Relaxed surfaces of InPt4 (P4/mmm)

Miller indices refer to the conventional cell with roughly a = 4.0 Å, c = 20.0 Å. A slab's termination, or an adsorbate's site, needn't be the most stable one. Unless it was free, the lattice is the bulk crystal's, which may come from another functional.

A (115) slab (20 In and 80 Pt atoms), relaxed in r2SCAN:
100
Lattice="5.6623 0 0 2.8311 24.4674 0 0 0 23.6378" pbc="T T F"
In 2.831 8.08 7.033
In 5.662 13.029 6.953
In 2.831 17.982 6.974
In 5.662 3.14 7.05
Pt 1.41 10.554 7.239
Pt 4.252 10.554 7.239
Pt 2.831 13.044 7.2
Pt 4.253 15.525 7.182
Pt 7.071 15.525 7.182
Pt 5.662 18.009 7.207
Pt 1.432 0.668 7.284
Pt 4.23 0.668 7.284
Pt 2.831 3.114 7.29
Pt 1.423 5.59 7.295
Pt 4.239 5.59 7.295
Pt 5.662 8.07 7.263
Pt 4.273 20.443 7.311
Pt 7.052 20.443 7.311
Pt 5.662 22.789 7.299
Pt 2.831 22.797 7.351
Pt 4.259 13.868 9.437
Pt 7.066 13.868 9.437
In 5.662 16.347 9.417
In 2.831 1.532 9.548
Pt 2.831 6.471 9.538
In 5.662 6.466 9.521
Pt 1.428 8.926 9.507
Pt 4.234 8.926 9.507
In 2.831 11.404 9.461
Pt 5.662 11.424 9.484
Pt 2.831 16.345 9.451
Pt 4.226 18.785 9.509
Pt 7.099 18.785 9.509
Pt 5.662 1.554 9.558
Pt 1.405 3.98 9.563
Pt 4.257 3.98 9.563
Pt 2.831 21.184 9.603
Pt 5.662 21.19 9.651
Pt 4.245 23.573 9.656
Pt 7.08 23.573 9.656
In 2.831 14.689 11.727
Pt 5.662 14.682 11.72
Pt 4.254 17.136 11.722
Pt 7.071 17.136 11.722
Pt 5.662 4.852 11.844
Pt 1.416 7.32 11.819
Pt 4.247 7.32 11.819
Pt 2.831 9.788 11.794
In 5.662 9.783 11.787
Pt 1.417 12.248 11.766
Pt 4.245 12.248 11.766
Pt 2.831 19.554 11.819
Pt 5.662 19.554 11.819
Pt 1.414 2.392 11.872
Pt 4.248 2.392 11.872
In 2.831 4.857 11.851
Pt 4.254 21.971 11.916
Pt 7.071 21.971 11.916
In 2.831 24.418 11.911
Pt 5.662 24.425 11.918
Pt 4.245 15.534 13.982
Pt 7.08 15.534 13.982
Pt 2.831 17.923 14.035
Pt 5.662 17.917 13.987
Pt 1.403 5.714 14.131
Pt 4.259 5.714 14.131
In 2.831 8.174 14.116
Pt 5.662 8.169 14.1
Pt 1.426 10.659 14.075
Pt 4.237 10.659 14.075
Pt 2.831 13.085 14.08
In 5.662 13.107 14.09
Pt 4.226 20.322 14.129
Pt 7.099 20.322 14.129
Pt 1.428 0.772 14.201
Pt 4.235 0.772 14.201
Pt 2.831 3.216 14.154
In 5.662 3.236 14.177
Pt 2.831 22.762 14.187
In 5.662 22.76 14.221
Pt 1.408 9.049 16.342
Pt 4.254 9.049 16.342
Pt 5.662 11.526 16.348
Pt 2.831 16.31 16.287
Pt 5.662 16.318 16.339
Pt 4.273 18.664 16.326
Pt 7.052 18.664 16.326
Pt 5.662 1.595 16.438
Pt 1.421 4.086 16.399
Pt 4.241 4.086 16.399
Pt 2.831 6.569 16.375
Pt 4.263 13.971 16.354
Pt 7.061 13.971 16.354
Pt 5.662 21.098 16.431
Pt 4.253 23.582 16.456
Pt 7.071 23.582 16.456
In 5.662 6.56 16.605
In 2.831 11.499 16.587
In 2.831 1.611 16.685
In 2.831 21.125 16.664

A (113) slab (16 In and 64 Pt atoms), relaxed in r2SCAN:
80
Lattice="5.6623 0 0 2.8311 21.6889 0 0 0 24.2804" pbc="T T F"
In 5.662 3.463 7.252
Pt 4.266 14.205 7.307
Pt 7.059 14.205 7.307
Pt 2.831 3.439 7.446
In 2.831 11.828 7.396
Pt 5.662 11.898 7.74
Pt 1.43 1.135 7.889
Pt 4.232 1.135 7.889
Pt 1.412 9.615 8.294
Pt 4.25 9.615 8.294
Pt 2.831 20.606 8.402
Pt 5.662 20.596 8.356
In 5.662 7.249 8.51
Pt 2.831 7.273 8.802
In 2.831 16.004 8.806
Pt 4.286 18.357 8.803
Pt 7.039 18.357 8.803
Pt 5.662 15.914 9.032
Pt 1.387 4.936 9.233
Pt 4.275 4.936 9.233
Pt 4.233 13.363 9.763
Pt 7.092 13.363 9.763
Pt 5.662 2.51 9.933
In 2.831 2.503 9.957
Pt 2.831 10.995 10.295
In 5.662 10.955 10.315
Pt 1.416 0.161 10.54
Pt 4.246 0.161 10.54
Pt 1.413 8.59 10.865
Pt 4.249 8.59 10.865
Pt 2.831 19.508 10.906
Pt 5.662 19.516 10.973
Pt 4.231 17.09 11.203
Pt 7.094 17.09 11.203
Pt 5.662 6.229 11.309
In 2.831 6.183 11.359
Pt 2.831 14.726 11.681
In 5.662 14.746 11.676
Pt 1.4 3.822 11.956
Pt 4.263 3.822 11.956
Pt 4.263 12.323 12.325
Pt 7.062 12.323 12.325
Pt 2.831 1.42 12.6
In 5.662 1.399 12.604
In 2.831 9.962 12.922
Pt 5.662 9.916 12.971
Pt 4.262 20.744 13.077
Pt 7.062 20.744 13.077
Pt 2.831 18.319 13.308
Pt 1.413 7.555 13.416
Pt 4.249 7.555 13.416
Pt 5.662 18.327 13.375
Pt 4.246 15.985 13.741
Pt 7.079 15.985 13.741
Pt 2.831 5.15 13.986
In 5.662 5.191 13.966
In 2.831 13.642 14.323
Pt 5.662 13.635 14.348
Pt 1.429 2.782 14.517
Pt 4.233 2.782 14.517
Pt 4.275 11.209 15.047
Pt 7.049 11.209 15.047
Pt 5.662 0.231 15.249
In 2.831 0.142 15.474
Pt 2.831 8.873 15.478
Pt 4.208 19.478 15.477
Pt 7.117 19.478 15.477
In 5.662 8.896 15.771
Pt 2.831 17.239 15.924
Pt 5.662 17.229 15.878
Pt 1.412 6.531 15.986
Pt 4.25 6.531 15.986
Pt 4.232 15.011 16.391
Pt 7.092 15.011 16.391
Pt 5.662 4.248 16.54
Pt 2.831 12.706 16.835
In 2.831 4.318 16.885
Pt 1.396 1.94 16.973
Pt 4.266 1.94 16.973
In 5.662 12.683 17.028

A (112) slab (16 In and 64 Pt atoms), relaxed in r2SCAN with the first 32 atoms held:
80
Lattice="5.6623 0 0 0 20.7444 0 0 0 24.9882" pbc="T T F"
In 0 15.392 10.462
Pt 2.831 15.41 10.467
Pt 1.416 0.72 10.713
Pt 4.247 0.72 10.713
Pt 0 6.882 10.991
In 2.831 6.902 10.996
Pt 1.416 13.086 11.279
Pt 4.247 13.086 11.279
Pt 0 19.199 11.542
Pt 2.831 19.199 11.542
Pt 1.416 4.568 11.805
Pt 4.247 4.568 11.805
Pt 0 10.771 12.094
In 2.831 10.751 12.088
Pt 1.416 16.934 12.371
Pt 4.247 16.934 12.371
Pt 2.831 2.243 12.617
In 0 2.261 12.622
Pt 1.416 8.44 12.904
Pt 4.247 8.44 12.904
Pt 0 14.637 13.191
In 2.831 14.619 13.186
Pt 1.416 20.691 13.437
Pt 4.247 20.691 13.437
In 0 6.129 13.72
Pt 2.831 6.11 13.714
Pt 1.416 12.313 14.003
Pt 4.247 12.313 14.003
Pt 0 18.426 14.266
Pt 2.831 18.426 14.266
Pt 1.416 3.795 14.529
Pt 4.247 3.795 14.529
In 0 3.65 7.171
Pt 2.831 3.634 7.363
Pt 1.441 9.803 7.702
Pt 4.222 9.803 7.702
In 2.831 16.183 7.681
Pt 0 16.168 7.915
Pt 1.425 1.378 8.016
Pt 4.237 1.378 8.016
In 0 7.508 8.078
Pt 2.831 7.536 8.327
Pt 1.435 13.921 8.573
Pt 4.227 13.921 8.573
Pt 0 19.967 8.83
Pt 2.831 19.965 8.768
Pt 1.394 5.321 9.018
Pt 4.268 5.321 9.018
In 0 11.647 9.151
Pt 2.831 11.607 9.319
Pt 1.448 17.78 9.568
Pt 4.214 17.78 9.568
Pt 0 3.014 9.907
In 2.831 2.997 9.942
Pt 1.394 9.229 10.257
Pt 4.268 9.229 10.257
In 0 9.989 14.753
Pt 2.831 9.96 14.788
Pt 1.416 16.147 14.998
Pt 4.246 16.147 14.998
Pt 0 1.451 15.431
In 2.831 1.439 15.525
Pt 1.441 7.642 15.688
Pt 4.221 7.642 15.688
Pt 2.831 13.805 15.985
In 0 13.784 16.143
Pt 1.385 19.923 16.138
Pt 4.278 19.923 16.138
Pt 0 5.445 16.407
In 2.831 5.483 16.686
Pt 1.443 11.51 16.67
Pt 4.22 11.51 16.67
Pt 2.831 17.827 16.938
Pt 0 17.8 16.99
Pt 1.393 3.195 17.093
Pt 4.269 3.195 17.093
Pt 0 9.286 17.337
In 2.831 9.252 17.582
Pt 1.435 15.633 17.581
Pt 4.227 15.633 17.581

A (101) slab (12 In and 48 Pt atoms), relaxed in r2SCAN with the first 24 atoms held:
60
Lattice="4.0038 0 0 0 20.3544 0 0 0 25.7359" pbc="T T F"
Pt 2.002 1.127 10.701
Pt 2.002 11.371 10.715
In 0 3.092 11.096
Pt 0 13.336 11.109
Pt 2.002 5.049 11.488
Pt 2.002 15.311 11.505
In 0 7.034 11.886
Pt 0 17.258 11.896
Pt 2.002 8.996 12.28
Pt 2.002 19.173 12.28
Pt 0 0.733 12.664
In 0 10.957 12.674
Pt 2.002 2.68 13.055
Pt 2.002 12.943 13.072
Pt 0 4.655 13.451
In 0 14.899 13.464
Pt 2.002 6.62 13.845
Pt 2.002 16.865 13.859
Pt 0 8.602 14.243
Pt 0 18.779 14.243
Pt 2.002 0.34 14.627
Pt 2.002 10.584 14.64
In 0 2.305 15.021
Pt 0 12.549 15.035
In 0 3.814 7.22
Pt 0 14.299 7.407
Pt 2.002 5.739 7.718
Pt 2.002 16.161 7.708
In 0 7.796 7.884
Pt 0 18.036 8.091
In 0 11.724 8.449
Pt 2.002 9.748 8.484
Pt 2.002 19.936 8.457
Pt 0 1.461 8.67
Pt 2.002 3.353 9.107
Pt 2.002 13.618 9.131
Pt 0 5.406 9.577
In 0 15.715 9.615
Pt 2.002 7.394 9.929
Pt 2.002 17.692 9.986
Pt 0 9.39 10.338
Pt 0 19.614 10.333
Pt 2.002 4.228 15.4
Pt 2.002 14.476 15.453
In 0 6.21 15.789
Pt 0 16.387 15.775
Pt 2.002 8.21 16.126
Pt 2.002 18.394 16.054
Pt 0 0.109 16.626
In 0 10.312 16.706
Pt 2.002 1.986 17.04
Pt 2.002 12.243 17.013
Pt 0 3.887 17.306
In 0 14.139 17.635
Pt 2.002 16.179 17.637
Pt 2.002 5.825 17.659
Pt 0 7.749 18.021
Pt 0 18.027 17.988
Pt 2.002 19.809 18.249
Pt 2.002 9.632 18.358

A (102) slab (12 In and 48 Pt atoms), relaxed in r2SCAN with the first 24 atoms held:
60
Lattice="4.0038 0 0 0 21.5033 0 0 0 25.1446" pbc="T T F"
Pt 2.002 4.034 10.518
In 0 14.849 10.543
Pt 2.002 10.391 10.911
Pt 0 21.079 10.886
In 0 5.913 11.272
Pt 2.002 16.709 11.289
Pt 2.002 1.419 11.625
Pt 0 12.251 11.658
Pt 2.002 7.77 12.017
Pt 0 18.521 12.017
Pt 0 3.288 12.375
Pt 2.002 14.121 12.408
Pt 2.002 20.334 12.744
In 0 9.626 12.762
Pt 2.002 5.149 13.122
Pt 0 15.963 13.147
In 0 0.691 13.49
Pt 2.002 11.506 13.516
Pt 0 7.024 13.874
Pt 2.002 17.776 13.874
Pt 2.002 2.543 14.233
In 0 13.358 14.259
Pt 2.002 8.9 14.627
Pt 0 19.588 14.602
Pt 2.002 12.003 7.428
Pt 0 0.976 7.453
In 0 7.323 7.577
Pt 2.002 18.194 7.812
Pt 2.002 2.801 8.043
Pt 0 13.766 8.059
Pt 2.002 9.148 8.331
Pt 0 19.884 8.267
Pt 0 4.708 8.63
Pt 2.002 15.563 8.635
In 0 11.002 8.933
Pt 2.002 0.108 8.993
Pt 2.002 6.555 9.34
Pt 0 17.342 9.374
In 0 2.161 9.824
Pt 2.002 13.009 9.874
Pt 0 8.465 10.187
Pt 2.002 19.227 10.253
In 0 4.41 14.938
Pt 2.002 15.231 14.935
Pt 0 10.798 15.319
Pt 2.002 21.422 15.281
Pt 2.002 6.359 15.762
Pt 0 17.123 15.792
Pt 0 1.853 16.082
Pt 2.002 12.755 16.152
Pt 2.002 18.909 16.441
In 0 8.151 16.727
Pt 2.002 3.676 16.831
Pt 0 14.55 16.857
Pt 2.002 10.143 17.078
Pt 0 5.452 17.372
Pt 2.002 16.302 17.353
In 0 20.605 17.4
Pt 2.002 1.023 17.666
In 0 11.961 17.907

A (112) slab (16 In and 64 Pt atoms), relaxed in r2SCAN:
80
Lattice="5.6623 0 0 0 20.7444 0 0 0 25.2345" pbc="T T F"
Pt 1.121 9.069 7.423
In 0.038 15.268 7.448
Pt 2.858 15.281 7.702
In 2.82 6.963 7.826
Pt 1.443 0.48 7.941
Pt 4.232 0.483 7.941
Pt 5.56 6.856 8.146
Pt 1.46 13.039 8.428
Pt 4.284 13.076 8.41
Pt 0.011 19.069 8.546
In 2.925 10.695 8.632
Pt 2.845 19.029 8.609
Pt 1.43 4.69 8.798
Pt 4.197 4.664 8.821
Pt 0.001 10.82 9.134
In 0.003 2.389 9.259
Pt 1.398 16.886 9.326
Pt 4.299 16.884 9.33
Pt 2.828 2.351 9.449
Pt 4.181 8.534 9.849
Pt 1.391 8.513 9.953
Pt 0.026 14.59 10.282
In 2.853 14.586 10.323
Pt 1.427 20.675 10.503
Pt 4.254 20.682 10.505
Pt 2.834 6.191 10.701
In 5.655 6.15 10.755
Pt 1.446 12.276 11.084
Pt 4.252 12.263 11.067
Pt 0.011 18.369 11.275
Pt 2.844 18.353 11.271
Pt 1.419 3.817 11.451
Pt 4.261 3.812 11.463
Pt 2.85 10.007 11.779
In 5.655 9.985 11.848
Pt 1.425 16.127 12.135
Pt 4.27 16.128 12.136
Pt 0.026 1.544 12.208
In 2.845 1.552 12.24
Pt 1.415 7.676 12.605
Pt 4.246 7.659 12.63
In 0.014 13.783 12.994
Pt 2.857 13.792 13.026
Pt 1.439 19.951 13.099
Pt 4.256 19.952 13.1
In 2.824 5.35 13.387
Pt 0.018 5.328 13.455
Pt 1.429 11.523 13.771
Pt 4.25 11.518 13.784
Pt 0.013 17.726 13.963
Pt 2.842 17.71 13.96
Pt 1.421 3.072 14.168
Pt 4.278 3.059 14.151
Pt 0.002 9.144 14.534
In 2.824 9.185 14.48
Pt 1.423 15.397 14.73
Pt 4.258 15.405 14.732
In 0.022 0.75 14.912
Pt 2.857 0.745 14.952
Pt 4.222 6.822 15.282
Pt 1.35 6.801 15.385
Pt 5.659 12.984 15.786
Pt 1.468 19.196 15.904
Pt 4.229 19.194 15.908
In 2.834 12.946 15.975
Pt 2.832 4.515 16.101
Pt 4.261 10.645 16.436
Pt 1.365 10.671 16.413
In 0.094 4.64 16.602
Pt 0.014 17.051 16.625
Pt 2.842 17.01 16.688
Pt 1.453 2.259 16.824
Pt 4.292 2.296 16.807
Pt 2.729 8.479 17.089
Pt 1.401 14.852 17.293
Pt 4.274 14.855 17.294
In 5.651 8.372 17.409
Pt 0.026 0.054 17.532
In 2.869 0.067 17.787
Pt 3.952 6.266 17.812

A (001) slab (4 In and 16 Pt atoms), relaxed in r2SCAN with the first 8 atoms held:
20
Lattice="4.0038 0 0 0 4.0038 0 0 0 32.296" pbc="T T F"
Pt 2.002 0 13.195
Pt 0 2.002 13.195
Pt 0 0 15.148
Pt 2.002 2.002 15.148
Pt 2.002 0 17.1
Pt 0 2.002 17.1
In 0 0 19.105
Pt 2.002 2.002 19.086
In 0 0 7.084
Pt 2.002 2.002 7.313
Pt 2.002 0 9.212
Pt 0 2.002 9.212
In 0 0 11.209
Pt 2.002 2.002 11.195
Pt 2.002 0 21.107
Pt 0 2.002 21.107
In 0 0 23.141
Pt 2.002 2.002 23.093
Pt 2.002 0 25.041
Pt 0 2.002 25.041

A (111) slab (16 In and 64 Pt atoms), relaxed in r2SCAN with the first 40 atoms held:
80
Lattice="5.6623 0 0 2.8311 20.1565 0 0 0 28.3675" pbc="T T F"
Pt 1.416 5.297 11.658
Pt 4.247 5.297 11.658
In 2.831 15.443 11.667
Pt 5.662 15.462 11.67
Pt 1.416 9.283 12.223
Pt 4.247 9.283 12.223
Pt 2.831 19.361 12.223
Pt 5.662 19.361 12.223
Pt 2.831 3.104 12.776
In 5.662 3.123 12.779
Pt 4.247 13.269 12.788
Pt 7.078 13.269 12.788
Pt 2.831 7.083 13.341
In 5.662 7.103 13.343
Pt 4.247 17.229 13.35
Pt 7.078 17.229 13.35
Pt 1.416 0.939 13.899
Pt 4.247 0.939 13.899
Pt 2.831 11.085 13.908
In 5.662 11.065 13.905
Pt 1.416 4.9 14.461
Pt 4.247 4.9 14.461
In 5.662 15.046 14.47
Pt 2.831 15.064 14.473
Pt 1.416 8.885 15.026
Pt 4.247 8.885 15.026
Pt 2.831 18.964 15.026
Pt 5.662 18.964 15.026
In 2.831 2.725 15.582
Pt 5.662 2.707 15.579
Pt 4.247 12.871 15.591
Pt 7.078 12.871 15.591
In 2.831 6.706 16.147
Pt 5.662 6.685 16.144
Pt 4.247 16.831 16.153
Pt 7.078 16.831 16.153
Pt 1.416 0.542 16.702
Pt 4.247 0.542 16.702
In 2.831 10.667 16.709
Pt 5.662 10.687 16.711
In 5.662 3.808 7.265
Pt 2.831 3.748 7.444
Pt 1.424 1.569 8.411
Pt 4.238 1.569 8.411
Pt 1.409 5.633 8.954
Pt 4.253 5.633 8.954
Pt 5.662 19.639 9.432
Pt 2.831 19.671 9.475
Pt 5.662 3.441 10.035
In 2.831 3.447 10.053
In 2.831 7.607 10.393
Pt 5.662 7.468 10.573
Pt 4.271 17.615 10.585
Pt 7.054 17.615 10.585
In 2.831 11.471 11.093
Pt 1.417 1.305 11.166
Pt 4.245 1.305 11.166
Pt 5.662 11.462 11.258
Pt 1.409 4.5 17.217
Pt 4.253 4.5 17.217
In 2.831 14.703 17.291
Pt 5.662 14.695 17.309
Pt 1.391 8.535 17.756
Pt 4.271 8.535 17.756
Pt 5.662 18.639 17.771
Pt 2.831 18.679 17.823
Pt 4.261 12.488 18.297
Pt 7.063 12.488 18.297
Pt 2.831 6.196 18.812
Pt 4.223 16.638 18.911
Pt 7.102 16.638 18.911
In 5.662 5.972 19.086
Pt 2.831 10.34 19.561
In 5.662 10.305 19.842
Pt 2.831 14.577 19.996
In 5.662 14.686 20.248
Pt 1.436 7.997 20.299
Pt 4.226 7.997 20.299
Pt 4.228 12.431 20.894
Pt 7.097 12.431 20.894

A (111) slab (16 In and 64 Pt atoms), relaxed in r2SCAN:
80
Lattice="5.6623 0 0 2.8311 20.1565 0 0 0 25.0037" pbc="T T F"
In 5.662 11.888 7.16
Pt 1.392 1.443 7.38
Pt 4.27 1.443 7.38
Pt 2.831 11.91 7.406
In 5.662 15.855 7.727
Pt 1.388 5.676 7.876
Pt 4.274 5.676 7.876
Pt 2.831 15.82 7.972
Pt 5.662 19.585 8.303
Pt 1.388 9.807 8.373
Pt 4.274 9.807 8.373
Pt 2.831 19.562 8.397
In 2.831 3.46 8.524
Pt 5.662 3.46 8.734
Pt 4.284 13.684 8.861
Pt 7.041 13.684 8.861
In 2.831 7.617 9.149
Pt 5.662 7.599 9.334
Pt 4.277 17.576 9.443
Pt 7.048 17.576 9.443
Pt 1.424 1.319 10.029
Pt 4.239 1.319 10.029
In 2.831 11.525 10.104
Pt 5.662 11.543 10.079
Pt 1.425 5.341 10.489
Pt 4.237 5.341 10.489
Pt 5.662 15.41 10.603
In 2.831 15.39 10.66
Pt 1.421 9.308 11.114
Pt 4.241 9.308 11.114
Pt 2.831 19.302 11.146
Pt 5.662 19.322 11.126
Pt 2.831 3.163 11.538
In 5.662 3.15 11.537
Pt 4.264 13.256 11.777
Pt 7.061 13.256 11.777
Pt 2.831 7.118 12.114
In 5.662 7.133 12.132
Pt 4.252 17.179 12.277
Pt 7.073 17.179 12.277
Pt 1.41 0.989 12.727
Pt 4.252 0.989 12.727
In 5.662 11.035 12.872
Pt 2.831 11.05 12.89
Pt 1.398 4.913 13.226
Pt 4.264 4.913 13.226
Pt 2.831 15.005 13.465
In 5.662 15.018 13.467
Pt 1.421 8.861 13.889
Pt 4.241 8.861 13.889
Pt 2.831 19.002 13.877
Pt 5.662 19.023 13.857
In 2.831 2.778 14.344
Pt 5.662 2.759 14.401
Pt 4.237 12.827 14.514
Pt 7.087 12.827 14.514
In 2.831 6.644 14.9
Pt 5.662 6.625 14.925
Pt 4.239 16.849 14.974
Pt 7.086 16.849 14.974
Pt 1.386 0.592 15.561
Pt 4.277 0.592 15.561
Pt 5.662 10.569 15.669
In 2.831 10.551 15.854
Pt 1.379 4.484 16.142
Pt 4.284 4.484 16.142
Pt 5.662 14.708 16.269
In 2.831 14.708 16.48
Pt 1.388 8.361 16.631
Pt 4.274 8.361 16.631
Pt 5.662 18.763 16.607
Pt 2.831 18.74 16.7
Pt 2.831 2.348 17.031
Pt 4.274 12.493 17.127
Pt 7.05 12.493 17.127
In 5.662 2.313 17.276
Pt 2.831 6.258 17.598
Pt 4.27 16.725 17.623
Pt 7.054 16.725 17.623
In 5.662 6.28 17.844

A (001) slab (4 In and 16 Pt atoms), relaxed in r2SCAN with the first 8 atoms held:
20
Lattice="4.0038 0 0 0 4.0038 0 0 0 32.2923" pbc="T T F"
Pt 0 0 13.123
Pt 2.002 2.002 13.123
Pt 2.002 0 15.076
Pt 0 2.002 15.076
In 0 0 17.08
Pt 2.002 2.002 17.061
Pt 2.002 0 19.076
Pt 0 2.002 19.076
Pt 2.002 0 7.258
Pt 0 2.002 7.258
In 0 0 9.164
Pt 2.002 2.002 9.195
Pt 2.002 0 11.169
Pt 0 2.002 11.169
In 0 0 21.089
Pt 2.002 2.002 21.088
Pt 2.002 0 23.079
Pt 0 2.002 23.079
Pt 2.002 2.002 24.982
In 0 0 25.201

A (110) slab (16 In and 64 Pt atoms), relaxed in r2SCAN with the first 56 atoms held:
80
Lattice="5.6623 0 0 0 19.9567 0 0 0 29.9112" pbc="T T F"
Pt 1.416 1.953 11.417
Pt 4.247 1.953 11.417
Pt 1.416 5.953 11.417
Pt 4.247 5.953 11.417
Pt 1.416 9.978 11.417
Pt 4.247 9.978 11.417
Pt 1.416 18.004 11.417
Pt 4.247 18.004 11.417
Pt 0 0 12.832
Pt 2.831 0 12.832
Pt 2.831 3.939 12.832
In 0 3.957 12.832
In 0 7.978 12.832
Pt 2.831 7.957 12.832
In 0 11.979 12.832
Pt 2.831 11.999 12.832
In 0 16 12.832
Pt 2.831 16.018 12.832
Pt 1.416 1.953 14.248
Pt 4.247 1.953 14.248
Pt 1.416 5.953 14.248
Pt 4.247 5.953 14.248
Pt 1.416 9.978 14.248
Pt 4.247 9.978 14.248
Pt 1.416 14.004 14.248
Pt 4.247 14.004 14.248
Pt 1.416 18.004 14.248
Pt 4.247 18.004 14.248
Pt 0 0 15.663
Pt 2.831 0 15.663
Pt 0 3.939 15.663
In 2.831 3.957 15.663
Pt 0 7.957 15.663
In 2.831 7.978 15.663
Pt 0 11.999 15.663
In 2.831 11.979 15.663
Pt 0 16.018 15.663
In 2.831 16 15.663
Pt 1.416 1.953 17.079
Pt 4.247 1.953 17.079
Pt 1.416 5.953 17.079
Pt 4.247 5.953 17.079
Pt 1.416 9.978 17.079
Pt 4.247 9.978 17.079
Pt 1.416 14.004 17.079
Pt 4.247 14.004 17.079
Pt 1.416 18.004 17.079
Pt 4.247 18.004 17.079
Pt 0 0 18.495
Pt 2.831 0 18.495
In 0 7.978 18.495
Pt 2.831 7.957 18.495
In 0 11.979 18.495
Pt 2.831 11.999 18.495
In 0 16 18.495
Pt 2.831 16.018 18.495
In 0 3.9 7.26
Pt 2.831 3.858 7.444
Pt 1.425 1.822 8.677
Pt 4.237 1.822 8.677
Pt 1.414 5.941 8.691
Pt 4.248 5.941 8.691
In 2.831 8.12 9.831
Pt 0 3.911 10.046
Pt 0 7.956 10.049
Pt 0 19.896 10.043
Pt 2.831 19.853 10.014
In 2.831 3.921 10.067
Pt 1.442 14.011 19.797
Pt 4.22 14.011 19.797
Pt 1.409 9.996 19.862
Pt 4.253 9.996 19.862
Pt 1.395 18.083 19.865
Pt 4.268 18.083 19.865
Pt 0 11.987 21.235
Pt 0 16.146 21.227
In 2.831 11.781 21.476
In 2.831 16.301 21.461
Pt 1.423 14.07 22.377
Pt 4.239 14.07 22.377
